Relaxed structures from a DFT study of Os on Ir's site at the 1/2⟨110⟩ 60° dislocation in Ir (Fm-3m)

They can include metastable forms and reference structures, such as a clean host or a free molecule. Learned potentials proposed many of the starting structures, and made any amorphous part.

The defect in the dipole's cell (Ir629Os), relaxed in PBEsol with the first 429 atoms held:
630
Lattice="41.2196 0 -0.6772 1.2199 26.5685 0.7014 0 0 8.1259" pbc="T T T"
Ir 34.02 0.874 -0.262
Ir 29.19 1.041 -0.292
Ir 24.336 1.26 -0.314
Ir 38.848 0.854 -0.192
Ir 35.643 3.057 -0.193
Ir 30.854 3.17 -0.224
Ir 26.027 3.374 -0.24
Ir 32.51 5.323 -0.163
Ir 27.737 5.492 -0.171
Ir 22.82 5.698 -0.175
Ir 40.429 3.069 -0.131
Ir 37.247 5.254 -0.142
Ir 34.148 7.5 -0.118
Ir 38.822 7.468 -0.115
Ir 29.502 7.641 -0.119
Ir 24.94 7.872 -0.109
Ir 20.484 8.04 -0.073
Ir 35.735 9.694 -0.085
Ir 40.367 9.702 -0.11
Ir 31.114 9.81 -0.072
Ir 26.536 10.019 -0.053
Ir 37.292 11.902 -0.063
Ir 38.824 14.131 -0.053
Ir 40.341 16.377 -0.074
Ir 41.806 18.627 -0.056
Ir 16.011 7.983 0.024
Ir 32.693 11.983 -0.032
Ir 28.119 12.183 -0.007
Ir 34.266 14.157 0.003
Ir 29.71 14.351 0.036
Ir 35.823 16.353 0.028
Ir 31.289 16.51 0.081
Ir 37.31 18.581 0.092
Ir 32.864 18.65 0.14
Ir 28.342 18.902 0.157
Ir 35.217 20.875 0.216
Ir 30.177 21.048 0.21
Ir 11.497 7.925 0.259
Ir 40.238 20.882 0.269
Ir 36.831 23.016 0.337
Ir 31.897 23.159 0.285
Ir 27.056 23.379 0.269
Ir 28.732 25.497 0.338
Ir 8.376 9.992 0.387
Ir 5.27 12.09 0.448
Ir 6.76 14.384 0.36
Ir 3.665 16.476 0.445
Ir 38.463 25.213 0.425
Ir 33.594 25.281 0.363
Ir 2.274 7.549 0.544
Ir 6.922 7.704 0.468
Ir 3.773 9.811 0.503
Ir 2.172 14.21 0.516
Ir 41.779 23.073 0.463
Ir 2.463 0.949 0.604
Ir 3.997 3.19 0.607
Ir 0.762 5.301 0.563
Ir 5.506 5.436 0.586
Ir 0.671 11.952 0.553
Ir 7.292 1.122 0.678
Ir 8.803 3.365 0.669
Ir 10.305 5.602 0.677
Ir 13.699 3.519 0.879
Ir 21.9 1.357 1.022
Ir 18.641 3.585 1.041
Ir 36.431 0.846 1.119
Ir 31.609 0.943 1.074
Ir 26.766 1.15 1.052
Ir 33.252 3.097 1.143
Ir 28.447 3.265 1.122
Ir 23.597 3.489 1.104
Ir 15.245 5.711 1.092
Ir 38.034 3.048 1.187
Ir 34.88 5.274 1.2
Ir 39.614 5.263 1.228
Ir 30.131 5.398 1.186
Ir 25.317 5.599 1.183
Ir 20.22 5.746 1.175
Ir 36.484 7.469 1.239
Ir 41.159 7.496 1.235
Ir 31.819 7.558 1.235
Ir 27.206 7.746 1.238
Ir 18.258 8.008 1.315
Ir 22.705 7.995 1.259
Ir 33.421 9.737 1.276
Ir 38.051 9.682 1.26
Ir 28.818 9.905 1.289
Ir 24.265 10.141 1.319
Ir 34.992 11.925 1.309
Ir 39.591 11.913 1.266
Ir 30.401 12.073 1.334
Ir 36.546 14.123 1.334
Ir 41.104 14.159 1.255
Ir 38.084 16.353 1.338
Ir 3.972 20.985 1.343
Ir 2.131 25.277 1.271
Ir 25.842 12.299 1.363
Ir 31.987 14.239 1.375
Ir 27.432 14.466 1.405
Ir 33.558 16.403 1.414
Ir 39.549 18.618 1.397
Ir 5.482 23.209 1.39
Ir 6.988 25.452 1.382
Ir 13.752 7.978 1.495
Ir 29.015 16.632 1.451
Ir 35.088 18.574 1.476
Ir 30.62 18.785 1.506
Ir 32.638 20.94 1.566
Ir 37.769 20.859 1.583
Ir 27.77 21.151 1.564
Ir 29.471 23.274 1.63
Ir 9.222 7.81 1.74
Ir 10.664 10.097 1.656
Ir 7.565 12.187 1.735
Ir 5.95 16.577 1.71
Ir 39.316 23.04 1.737
Ir 34.341 23.053 1.656
Ir 36.027 25.218 1.743
Ir 31.159 25.386 1.703
Ir 26.309 25.604 1.682
Ir 6.079 9.893 1.807
Ir 4.466 14.286 1.794
Ir 40.907 25.24 1.843
Ir 0.049 0.886 1.904
Ir 1.602 3.119 1.934
Ir 3.131 5.362 1.928
Ir 4.603 7.618 1.871
Ir 1.461 9.747 1.895
Ir 2.972 12.011 1.86
Ir 1.386 16.41 1.887
Ir 2.84 18.652 1.851
Ir 4.875 1.031 1.997
Ir 6.399 3.274 1.99
Ir 7.892 5.521 1.958
Ir 11.224 3.461 2.081
Ir 16.165 3.555 2.34
Ir 12.782 5.647 2.277
Ir 34.02 0.874 2.447
Ir 29.19 1.041 2.416
Ir 24.336 1.26 2.395
Ir 21.138 3.581 2.435
Ir 1.477 20.935 2.418
Ir 38.848 0.854 2.517
Ir 35.643 3.057 2.515
Ir 30.854 3.17 2.485
Ir 26.027 3.374 2.469
Ir 32.51 5.323 2.546
Ir 27.737 5.492 2.538
Ir 17.706 5.741 2.507
Ir 22.82 5.698 2.534
Ir 40.429 3.069 2.577
Ir 37.247 5.254 2.567
Ir 34.148 7.5 2.59
Ir 38.822 7.468 2.594
Ir 29.502 7.641 2.589
Ir 24.94 7.872 2.6
Ir 20.484 8.04 2.636
Ir 35.735 9.694 2.624
Ir 40.367 9.702 2.598
Ir 31.114 9.81 2.636
Ir 37.292 11.902 2.645
Ir 40.341 16.377 2.635
Ir 16.011 7.983 2.732
Ir 26.536 10.019 2.656
Ir 32.693 11.983 2.677
Ir 28.119 12.183 2.702
Ir 38.824 14.131 2.655
Ir 34.266 14.157 2.712
Ir 29.71 14.351 2.745
Ir 35.823 16.353 2.737
Ir 41.806 18.627 2.653
Ir 3.046 23.114 2.665
Ir 4.559 25.355 2.693
Ir 31.289 16.51 2.79
Ir 37.31 18.581 2.8
Ir 32.864 18.65 2.849
Ir 28.342 18.902 2.866
Ir 35.217 20.875 2.925
Ir 30.177 21.048 2.919
Ir 11.497 7.925 2.968
Ir 40.238 20.882 2.977
Ir 36.831 23.016 3.045
Ir 31.897 23.159 2.993
Ir 27.056 23.379 2.977
Ir 28.732 25.497 3.046
Ir 8.376 9.992 3.096
Ir 6.76 14.384 3.069
Ir 5.106 18.754 3.079
Ir 38.463 25.213 3.134
Ir 33.594 25.281 3.072
Ir 6.922 7.704 3.177
Ir 3.773 9.811 3.212
Ir 5.27 12.09 3.156
Ir 2.172 14.21 3.225
Ir 3.665 16.476 3.154
Ir 41.779 23.073 3.171
Ir 2.463 0.949 3.312
Ir 3.997 3.19 3.316
Ir 0.762 5.301 3.272
Ir 5.506 5.436 3.295
Ir 2.274 7.549 3.253
Ir 0.671 11.952 3.262
Ir 7.292 1.122 3.386
Ir 8.803 3.365 3.377
Ir 10.305 5.602 3.386
Ir 13.699 3.519 3.587
Ir 21.9 1.357 3.731
Ir 18.641 3.585 3.749
Ir 36.431 0.846 3.828
Ir 31.609 0.943 3.783
Ir 26.766 1.15 3.761
Ir 28.447 3.265 3.831
Ir 23.597 3.489 3.813
Ir 15.245 5.711 3.801
Ir 38.034 3.048 3.895
Ir 33.252 3.097 3.852
Ir 34.88 5.274 3.908
Ir 39.614 5.263 3.937
Ir 30.131 5.398 3.894
Ir 25.317 5.599 3.892
Ir 20.22 5.746 3.883
Ir 36.484 7.469 3.947
Ir 41.159 7.496 3.944
Ir 31.819 7.558 3.943
Ir 27.206 7.746 3.947
Ir 18.258 8.008 4.023
Ir 22.705 7.995 3.968
Ir 33.421 9.737 3.985
Ir 38.051 9.682 3.968
Ir 28.818 9.905 3.998
Ir 24.265 10.141 4.028
Ir 34.992 11.925 4.018
Ir 39.591 11.913 3.974
Ir 30.401 12.073 4.043
Ir 36.546 14.123 4.043
Ir 41.104 14.159 3.963
Ir 38.084 16.353 4.047
Ir 2.131 25.277 3.98
Ir 25.842 12.299 4.071
Ir 31.987 14.239 4.084
Ir 27.432 14.466 4.114
Ir 33.558 16.403 4.122
Ir 39.549 18.618 4.106
Ir 3.972 20.985 4.051
Ir 5.482 23.209 4.098
Ir 6.988 25.452 4.091
Ir 13.752 7.978 4.203
Ir 29.015 16.632 4.16
Ir 35.088 18.574 4.184
Ir 30.62 18.785 4.215
Ir 32.638 20.94 4.275
Ir 37.769 20.859 4.292
Ir 27.77 21.151 4.273
Ir 29.471 23.274 4.339
Ir 9.222 7.81 4.449
Ir 10.664 10.097 4.365
Ir 7.565 12.187 4.444
Ir 5.95 16.577 4.419
Ir 39.316 23.04 4.446
Ir 34.341 23.053 4.365
Ir 31.159 25.386 4.411
Ir 26.309 25.604 4.39
Ir 6.079 9.893 4.516
Ir 4.466 14.286 4.503
Ir 36.027 25.218 4.452
Ir 0.049 0.886 4.613
Ir 1.602 3.119 4.642
Ir 3.131 5.362 4.637
Ir 4.603 7.618 4.579
Ir 1.461 9.747 4.604
Ir 2.972 12.011 4.569
Ir 1.386 16.41 4.595
Ir 2.84 18.652 4.56
Ir 40.907 25.24 4.552
Ir 4.875 1.031 4.705
Ir 6.399 3.274 4.699
Ir 7.892 5.521 4.667
Ir 11.224 3.461 4.79
Ir 16.165 3.555 5.048
Ir 12.782 5.647 4.985
Ir 29.19 1.041 5.125
Ir 24.336 1.26 5.103
Ir 21.138 3.581 5.144
Ir 1.477 20.935 5.127
Ir 34.02 0.874 5.156
Ir 38.848 0.854 5.226
Ir 35.643 3.057 5.224
Ir 30.854 3.17 5.194
Ir 26.027 3.374 5.178
Ir 27.737 5.492 5.246
Ir 17.706 5.741 5.216
Ir 22.82 5.698 5.243
Ir 40.429 3.069 5.286
Ir 32.51 5.323 5.254
Ir 37.247 5.254 5.275
Ir 34.148 7.5 5.299
Ir 38.822 7.468 5.302
Ir 29.502 7.641 5.298
Ir 24.94 7.872 5.308
Ir 20.484 8.04 5.344
Ir 35.735 9.694 5.333
Ir 40.367 9.702 5.307
Ir 31.114 9.81 5.345
Ir 40.341 16.377 5.343
Ir 16.011 7.983 5.441
Ir 26.536 10.019 5.365
Ir 37.292 11.902 5.354
Ir 32.693 11.983 5.385
Ir 28.119 12.183 5.411
Ir 38.824 14.131 5.364
Ir 34.266 14.157 5.42
Ir 35.823 16.353 5.446
Ir 41.806 18.627 5.361
Ir 3.046 23.114 5.374
Ir 4.559 25.355 5.402
Ir 29.71 14.351 5.454
Ir 31.289 16.51 5.499
Ir 37.31 18.581 5.509
Ir 32.864 18.65 5.557
Ir 28.342 18.902 5.574
Ir 35.217 20.875 5.634
Ir 30.177 21.048 5.628
Ir 11.497 7.925 5.676
Ir 40.238 20.882 5.686
Ir 31.897 23.159 5.702
Ir 27.056 23.379 5.686
Ir 8.376 9.992 5.804
Ir 6.76 14.384 5.778
Ir 5.106 18.754 5.788
Ir 36.831 23.016 5.754
Ir 38.463 25.213 5.842
Ir 33.594 25.281 5.78
Ir 28.732 25.497 5.755
Ir 6.922 7.704 5.885
Ir 3.773 9.811 5.921
Ir 5.27 12.09 5.865
Ir 2.172 14.21 5.933
Ir 3.665 16.476 5.862
Ir 41.779 23.073 5.88
Ir 2.463 0.949 6.021
Ir 3.997 3.19 6.024
Ir 0.762 5.301 5.981
Ir 5.506 5.436 6.003
Ir 2.274 7.549 5.961
Ir 0.671 11.952 5.971
Ir 7.292 1.122 6.095
Ir 8.803 3.365 6.086
Ir 10.305 5.602 6.094
Ir 13.699 3.519 6.296
Ir 21.9 1.357 6.439
Ir 36.431 0.846 6.537
Ir 31.609 0.943 6.492
Ir 26.766 1.15 6.47
Ir 28.447 3.265 6.539
Ir 23.597 3.489 6.521
Ir 18.641 3.585 6.458
Ir 15.245 5.711 6.509
Ir 38.034 3.048 6.604
Ir 33.252 3.097 6.561
Ir 34.88 5.274 6.617
Ir 39.614 5.263 6.645
Ir 30.131 5.398 6.603
Ir 25.317 5.599 6.6
Ir 20.22 5.746 6.592
Ir 36.484 7.469 6.656
Ir 41.159 7.496 6.652
Ir 31.819 7.558 6.652
Ir 27.206 7.746 6.655
Ir 18.258 8.008 6.732
Ir 22.705 7.995 6.677
Ir 33.421 9.737 6.694
Ir 38.051 9.682 6.677
Ir 28.818 9.905 6.707
Ir 24.265 10.141 6.737
Ir 34.992 11.925 6.726
Ir 39.591 11.913 6.683
Ir 41.104 14.159 6.672
Ir 2.131 25.277 6.689
Ir 30.401 12.073 6.752
Ir 25.842 12.299 6.78
Ir 36.546 14.123 6.752
Ir 31.987 14.239 6.792
Ir 27.432 14.466 6.823
Ir 33.558 16.403 6.831
Ir 38.084 16.353 6.755
Ir 39.549 18.618 6.814
Ir 3.972 20.985 6.76
Ir 5.482 23.209 6.807
Ir 6.988 25.452 6.799
Ir 13.752 7.978 6.912
Ir 29.015 16.632 6.869
Ir 35.088 18.574 6.893
Ir 30.62 18.785 6.923
Ir 32.638 20.94 6.983
Ir 37.769 20.859 7.001
Ir 27.77 21.151 6.981
Ir 29.471 23.274 7.048
Ir 10.664 10.097 7.074
Ir 5.95 16.577 7.128
Ir 34.341 23.053 7.074
Ir 31.159 25.386 7.12
Ir 26.309 25.604 7.099
Ir 9.222 7.81 7.158
Ir 6.079 9.893 7.224
Ir 7.565 12.187 7.153
Ir 4.466 14.286 7.211
Ir 39.316 23.04 7.155
Ir 36.027 25.218 7.16
Ir 0.049 0.886 7.322
Ir 3.131 5.362 7.346
Ir 4.603 7.618 7.288
Ir 1.461 9.747 7.313
Ir 2.972 12.011 7.277
Ir 1.386 16.41 7.304
Ir 2.84 18.652 7.269
Ir 40.907 25.24 7.261
Ir 4.875 1.031 7.414
Ir 1.602 3.119 7.351
Ir 6.399 3.274 7.407
Ir 7.892 5.521 7.376
Ir 11.224 3.461 7.498
Ir 12.782 5.647 7.694
Ir 16.165 3.555 7.757
Ir 1.477 20.935 7.836
Ir 21.138 3.581 7.852
Ir 17.706 5.741 7.925
Ir 3.046 23.114 8.083
Ir 4.559 25.355 8.11
Ir 5.106 18.754 8.497
Ir 21.997 10.23 -0.011
Ir 23.564 12.403 0.024
Ir 17.474 10.245 0.074
Ir 19.005 12.482 0.069
Ir 25.146 14.57 0.064
Ir 15.953 14.684 0.139
Ir 20.551 14.696 0.091
Ir 26.728 16.74 0.108
Ir 22.117 16.89 0.12
Ir 12.946 10.178 0.213
Ir 14.444 12.432 0.158
Ir 11.351 14.57 0.23
Ir 23.717 19.074 0.159
Ir 25.382 21.241 0.206
Ir 9.859 12.287 0.304
Ir 23.892 25.695 0.313
Ir 12.146 1.303 0.775
Ir 17.028 1.386 0.948
Ir 19.733 10.26 1.379
Ir 21.284 12.469 1.398
Ir 22.851 14.65 1.431
Ir 15.216 10.219 1.49
Ir 16.726 12.467 1.462
Ir 13.652 14.637 1.534
Ir 18.252 14.7 1.462
Ir 24.427 16.827 1.469
Ir 15.17 16.89 1.51
Ir 19.8 16.922 1.482
Ir 12.033 19.035 1.532
Ir 26.036 19 1.513
Ir 16.707 19.133 1.531
Ir 21.387 19.121 1.508
Ir 8.789 21.142 1.482
Ir 13.539 21.284 1.505
Ir 18.273 21.354 1.528
Ir 10.291 23.388 1.456
Ir 15.078 23.527 1.51
Ir 11.82 25.629 1.455
Ir 12.154 12.373 1.58
Ir 9.054 14.484 1.645
Ir 10.547 16.769 1.584
Ir 7.399 18.868 1.626
Ir 23.006 21.306 1.554
Ir 24.652 23.468 1.613
Ir 19.866 23.557 1.58
Ir 16.652 25.742 1.565
Ir 21.483 25.749 1.647
Ir 9.719 1.218 2.072
Ir 14.583 1.353 2.225
Ir 19.468 1.397 2.347
Ir 21.997 10.23 2.698
Ir 23.564 12.403 2.733
Ir 17.475 10.245 2.783
Ir 19.004 12.484 2.779
Ir 25.146 14.57 2.773
Ir 15.953 14.685 2.849
Ir 20.549 14.696 2.8
Ir 26.727 16.741 2.816
Ir 22.116 16.891 2.829
Ir 6.395 21.055 2.807
Ir 11.167 21.219 2.849
Ir 7.888 23.301 2.781
Ir 12.689 23.463 2.838
Ir 9.407 25.544 2.773
Ir 12.946 10.178 2.921
Ir 14.444 12.432 2.867
Ir 11.351 14.571 2.938
Ir 12.858 16.84 2.898
Ir 17.483 16.932 2.855
Ir 9.711 18.96 2.924
Ir 14.381 19.095 2.877
Ir 19.034 19.142 2.87
Ir 23.714 19.074 2.868
Ir 25.382 21.24 2.915
Ir 15.908 21.323 2.877
Ir 20.636 21.343 2.9
Ir 17.474 23.552 2.905
Ir 14.233 25.7 2.858
Ir 9.858 12.287 3.013
Ir 8.244 16.68 2.994
Ir 22.257 23.528 2.953
Ir 23.893 25.695 3.022
Ir 19.069 25.762 2.969
Ir 12.146 1.304 3.484
Ir 17.028 1.385 3.657
Ir 19.733 10.259 4.088
Ir 21.284 12.469 4.106
Ir 22.851 14.65 4.139
Ir 15.216 10.22 4.199
Ir 16.726 12.469 4.17
Ir 13.648 14.63 4.242
Ir 18.25 14.707 4.174
Ir 24.427 16.827 4.177
Ir 15.177 16.904 4.221
Ir 19.805 16.919 4.19
Ir 12.039 19.035 4.244
Ir 26.037 19 4.222
Os 16.707 19.132 4.218
Ir 21.381 19.122 4.22
Ir 8.788 21.142 4.19
Ir 13.534 21.287 4.213
Ir 18.262 21.341 4.238
Ir 10.291 23.388 4.165
Ir 15.081 23.521 4.223
Ir 11.82 25.629 4.163
Ir 12.153 12.371 4.288
Ir 10.547 16.769 4.293
Ir 7.398 18.868 4.335
Ir 23.005 21.306 4.263
Ir 24.652 23.468 4.322
Ir 19.872 23.563 4.288
Ir 16.652 25.742 4.273
Ir 9.054 14.484 4.354
Ir 21.484 25.75 4.356
Ir 9.719 1.218 4.78
Ir 14.583 1.353 4.933
Ir 19.468 1.397 5.056
Ir 21.997 10.23 5.407
Ir 23.564 12.403 5.442
Ir 17.475 10.246 5.492
Ir 19.004 12.484 5.486
Ir 25.146 14.57 5.481
Ir 20.549 14.696 5.508
Ir 26.727 16.741 5.525
Ir 22.116 16.891 5.537
Ir 6.395 21.055 5.516
Ir 7.888 23.301 5.489
Ir 12.689 23.463 5.546
Ir 9.407 25.544 5.481
Ir 12.946 10.178 5.63
Ir 14.444 12.432 5.576
Ir 11.351 14.571 5.648
Ir 15.953 14.686 5.556
Ir 12.858 16.84 5.604
Ir 17.483 16.932 5.551
Ir 9.711 18.96 5.631
Ir 14.381 19.095 5.574
Ir 19.035 19.142 5.566
Ir 23.715 19.074 5.575
Ir 11.168 21.219 5.558
Ir 25.382 21.24 5.623
Ir 15.908 21.323 5.573
Ir 20.636 21.342 5.606
Ir 17.474 23.552 5.612
Ir 14.233 25.7 5.565
Ir 9.859 12.287 5.722
Ir 8.243 16.68 5.702
Ir 22.257 23.529 5.662
Ir 23.893 25.695 5.731
Ir 19.069 25.762 5.678
Ir 12.146 1.303 6.193
Ir 17.028 1.386 6.366
Ir 19.733 10.26 6.797
Ir 21.284 12.469 6.815
Ir 22.851 14.65 6.848
Ir 15.216 10.219 6.908
Ir 16.726 12.468 6.879
Ir 13.652 14.637 6.949
Ir 18.252 14.7 6.886
Ir 24.427 16.827 6.886
Ir 15.17 16.89 6.932
Ir 19.8 16.923 6.899
Ir 26.036 19 6.931
Ir 16.708 19.131 6.906
Ir 21.387 19.122 6.932
Ir 8.788 21.142 6.898
Ir 13.539 21.284 6.922
Ir 10.291 23.388 6.873
Ir 15.078 23.527 6.935
Ir 11.82 25.63 6.872
Ir 12.154 12.372 6.997
Ir 10.546 16.769 7.001
Ir 7.399 18.868 7.044
Ir 12.032 19.035 6.956
Ir 23.006 21.306 6.971
Ir 18.273 21.354 6.951
Ir 24.652 23.468 7.031
Ir 19.866 23.557 6.995
Ir 16.652 25.742 6.982
Ir 9.054 14.484 7.063
Ir 21.482 25.749 7.064
Ir 9.718 1.218 7.489
Ir 14.584 1.353 7.642
Ir 19.468 1.397 7.765
Ir 6.394 21.056 8.225
Ir 7.888 23.301 8.198
Ir 9.407 25.544 8.19
Ir 12.857 16.841 8.313
Ir 17.485 16.924 8.266
Ir 9.709 18.96 8.341
Ir 14.374 19.095 8.288
Ir 19.042 19.141 8.281
Ir 11.167 21.22 8.266
Ir 15.905 21.33 8.287
Ir 20.637 21.342 8.316
Ir 12.688 23.463 8.255
Ir 17.473 23.553 8.321
Ir 14.232 25.702 8.274
Ir 8.243 16.679 8.411
Ir 22.258 23.529 8.371
Ir 19.069 25.762 8.387

The defect in the perfect supercell (Ir242Os), relaxed in PBEsol with the first 39 atoms held:
243
Lattice="21.1117 0 1.3543 11.7287 19.9043 1.3543 0 0 8.1259" pbc="T T T"
Ir 7.037 6.635 1.354
Ir 8.601 8.846 1.354
Ir 7.819 4.423 2.709
Ir 9.383 6.635 2.709
Ir 6.255 8.846 2.709
Ir 10.947 8.846 2.709
Ir 25.021 8.846 2.709
Ir 17.202 11.058 2.709
Ir 21.894 11.058 2.709
Ir 18.766 13.27 2.709
Ir 20.33 15.481 2.709
Ir 7.037 6.635 4.063
Ir 8.601 8.846 4.063
Ir 19.548 11.058 4.063
Ir 21.112 13.27 4.063
Ir 7.819 4.423 5.417
Ir 9.383 6.635 5.417
Ir 6.255 8.846 5.417
Ir 10.947 8.846 5.417
Ir 25.021 8.846 5.417
Ir 17.202 11.058 5.417
Ir 21.894 11.058 5.417
Ir 18.766 13.27 5.417
Ir 20.33 15.481 5.417
Ir 7.037 6.635 6.772
Ir 8.601 8.846 6.772
Ir 19.548 11.058 6.772
Ir 21.112 13.27 6.772
Ir 7.819 4.423 8.126
Ir 9.383 6.635 8.126
Ir 6.255 8.846 8.126
Ir 10.947 8.846 8.126
Ir 25.021 8.846 8.126
Ir 17.202 11.058 8.126
Ir 21.894 11.058 8.126
Ir 18.766 13.27 8.126
Ir 20.33 15.481 8.126
Ir 19.548 11.058 9.48
Ir 21.112 13.27 9.48
Ir 16.431 -0.001 1.348
Ir 17.988 2.201 1.348
Ir 2.351 0 1.357
Ir 7.037 0 1.355
Ir 11.729 0 1.353
Ir 3.909 2.211 1.354
Ir 8.601 2.211 1.354
Ir 13.294 2.211 1.354
Ir 5.474 4.423 1.354
Ir 10.165 4.423 1.354
Ir 14.858 4.422 1.354
Ir 11.729 6.635 1.354
Ir 16.42 6.635 1.354
Ir 13.293 8.846 1.354
Ir 10.165 11.057 1.354
Ir 14.856 11.058 1.354
Ir 11.729 13.269 1.354
Ir 13.291 15.482 1.354
Ir 4.694 0 2.709
Ir 9.384 0 2.709
Ir 14.069 0 2.712
Ir 18.767 0 2.688
Ir 1.563 2.21 2.708
Ir 6.255 2.212 2.708
Ir 10.947 2.212 2.708
Ir 15.64 2.21 2.708
Ir 20.331 2.213 2.711
Ir 3.128 4.423 2.708
Ir 12.511 4.423 2.708
Ir 17.2 4.428 2.712
Ir 21.893 4.422 2.708
Ir 4.691 6.635 2.708
Ir 14.074 6.635 2.708
Ir 18.766 6.634 2.708
Ir 23.457 6.634 2.708
Ir 15.639 8.846 2.709
Ir 20.33 8.847 2.709
Ir 7.819 11.057 2.709
Ir 12.51 11.059 2.709
Ir 26.585 11.058 2.709
Ir 9.383 13.27 2.708
Ir 14.075 13.27 2.708
Ir 23.457 13.269 2.709
Ir 28.149 13.27 2.709
Ir 10.949 15.476 2.712
Ir 15.638 15.481 2.709
Ir 25.021 15.482 2.709
Ir 29.713 15.483 2.708
Ir 12.508 17.694 2.709
Ir 17.202 17.693 2.709
Ir 21.894 17.693 2.708
Ir 26.587 17.694 2.708
Ir 31.273 17.703 2.703
Ir 2.351 0 4.06
Ir 7.037 0 4.062
Ir 11.726 0 4.063
Ir 16.422 0 4.063
Ir 21.109 0 4.063
Ir 3.909 2.212 4.063
Ir 8.601 2.212 4.063
Ir 13.293 2.212 4.063
Ir 17.984 2.209 4.063
Ir 5.474 4.423 4.063
Ir 10.165 4.423 4.063
Ir 14.856 4.422 4.063
Ir 19.547 4.422 4.063
Ir 11.729 6.635 4.063
Ir 16.419 6.637 4.063
Ir 21.112 6.635 4.063
Ir 13.292 8.847 4.063
Ir 17.985 8.847 4.063
Ir 22.675 8.846 4.063
Ir 10.164 11.057 4.063
Ir 14.857 11.058 4.063
Ir 24.24 11.058 4.063
Ir 11.73 13.268 4.063
Ir 16.421 13.27 4.063
Ir 25.804 13.27 4.063
Ir 13.293 15.482 4.063
Ir 17.984 15.481 4.063
Ir 22.675 15.481 4.063
Ir 27.368 15.482 4.062
Ir 14.856 17.692 4.063
Ir 19.548 17.692 4.063
Ir 24.24 17.693 4.063
Ir 28.93 17.692 4.066
Ir 4.692 0 5.418
Ir 9.384 0 5.417
Ir 14.07 0 5.414
Ir 18.765 0 5.438
Ir 1.562 2.21 5.418
Ir 6.255 2.212 5.417
Ir 10.947 2.212 5.417
Ir 15.641 2.21 5.417
Ir 20.331 2.212 5.414
Ir 3.127 4.422 5.417
Ir 12.511 4.423 5.417
Ir 17.2 4.428 5.414
Ir 21.893 4.422 5.418
Ir 4.692 6.635 5.417
Ir 14.074 6.634 5.418
Ir 18.766 6.634 5.417
Ir 23.457 6.634 5.417
Ir 15.639 8.845 5.417
Ir 20.33 8.847 5.417
Ir 7.819 11.057 5.417
Ir 12.51 11.059 5.417
Ir 26.585 11.058 5.417
Ir 9.383 13.27 5.417
Ir 14.075 13.27 5.418
Ir 23.458 13.27 5.417
Ir 28.149 13.269 5.418
Ir 10.949 15.476 5.414
Ir 15.638 15.481 5.418
Ir 25.021 15.481 5.417
Ir 29.714 15.482 5.417
Ir 12.509 17.694 5.417
Ir 17.202 17.692 5.418
Ir 21.894 17.692 5.417
Ir 26.586 17.694 5.418
Ir 31.276 17.695 5.417
Ir 2.344 0 6.772
Ir 7.037 0 6.772
Ir 11.729 0 6.772
Ir 16.43 0 6.777
Ir 21.101 0 6.777
Ir 3.908 2.211 6.771
Ir 8.601 2.211 6.771
Ir 13.294 2.21 6.771
Ir 17.988 2.201 6.777
Ir 5.473 4.423 6.772
Ir 10.165 4.423 6.772
Ir 14.858 4.422 6.771
Ir 19.547 4.421 6.773
Ir 11.729 6.635 6.772
Ir 16.42 6.635 6.772
Ir 21.111 6.635 6.771
Ir 13.293 8.846 6.772
Ir 17.984 8.847 6.772
Ir 22.676 8.847 6.771
Ir 10.165 11.057 6.772
Ir 14.856 11.058 6.772
Ir 24.239 11.058 6.771
Ir 11.729 13.27 6.772
Ir 16.42 13.27 6.772
Ir 25.804 13.27 6.772
Ir 13.292 15.482 6.772
Ir 17.984 15.481 6.772
Ir 22.675 15.481 6.772
Ir 27.368 15.482 6.773
Ir 14.855 17.694 6.772
Ir 19.548 17.693 6.772
Ir 24.24 17.693 6.771
Ir 28.93 17.691 6.769
Ir 4.691 0 8.125
Ir 9.383 0 8.126
Ir 14.076 0 8.126
Os 18.766 0 8.126
Ir 1.562 2.21 8.124
Ir 6.255 2.212 8.126
Ir 10.947 2.212 8.126
Ir 15.636 2.213 8.126
Ir 20.322 2.2 8.126
Ir 3.127 4.423 8.126
Ir 12.511 4.423 8.126
Ir 17.203 4.422 8.126
Ir 21.898 4.428 8.126
Ir 4.692 6.635 8.126
Ir 14.075 6.634 8.126
Ir 18.766 6.634 8.126
Ir 23.458 6.636 8.126
Ir 15.638 8.847 8.126
Ir 20.33 8.847 8.126
Ir 7.819 11.058 8.126
Ir 12.511 11.057 8.126
Ir 26.586 11.058 8.126
Ir 9.383 13.271 8.126
Ir 14.074 13.27 8.126
Ir 23.457 13.27 8.126
Ir 28.15 13.27 8.126
Ir 10.946 15.483 8.126
Ir 15.638 15.482 8.126
Ir 25.022 15.481 8.126
Ir 29.714 15.483 8.127
Ir 12.513 17.691 8.126
Ir 17.202 17.693 8.126
Ir 21.894 17.693 8.126
Ir 26.587 17.694 8.127
Ir 31.273 17.703 8.132
Ir 21.102 0 9.474
Ir 19.547 4.421 9.479
Ir 21.111 6.634 9.48
Ir 17.984 8.847 9.48
Ir 22.675 8.846 9.48
Ir 24.24 11.059 9.48
Ir 16.42 13.27 9.48
Ir 25.803 13.268 9.48
Ir 17.984 15.481 9.48
Ir 22.676 15.481 9.48
Ir 27.363 15.476 9.48
Ir 14.855 17.694 9.48
Ir 19.548 17.693 9.48
Ir 24.241 17.693 9.48
Ir 28.939 17.704 9.48
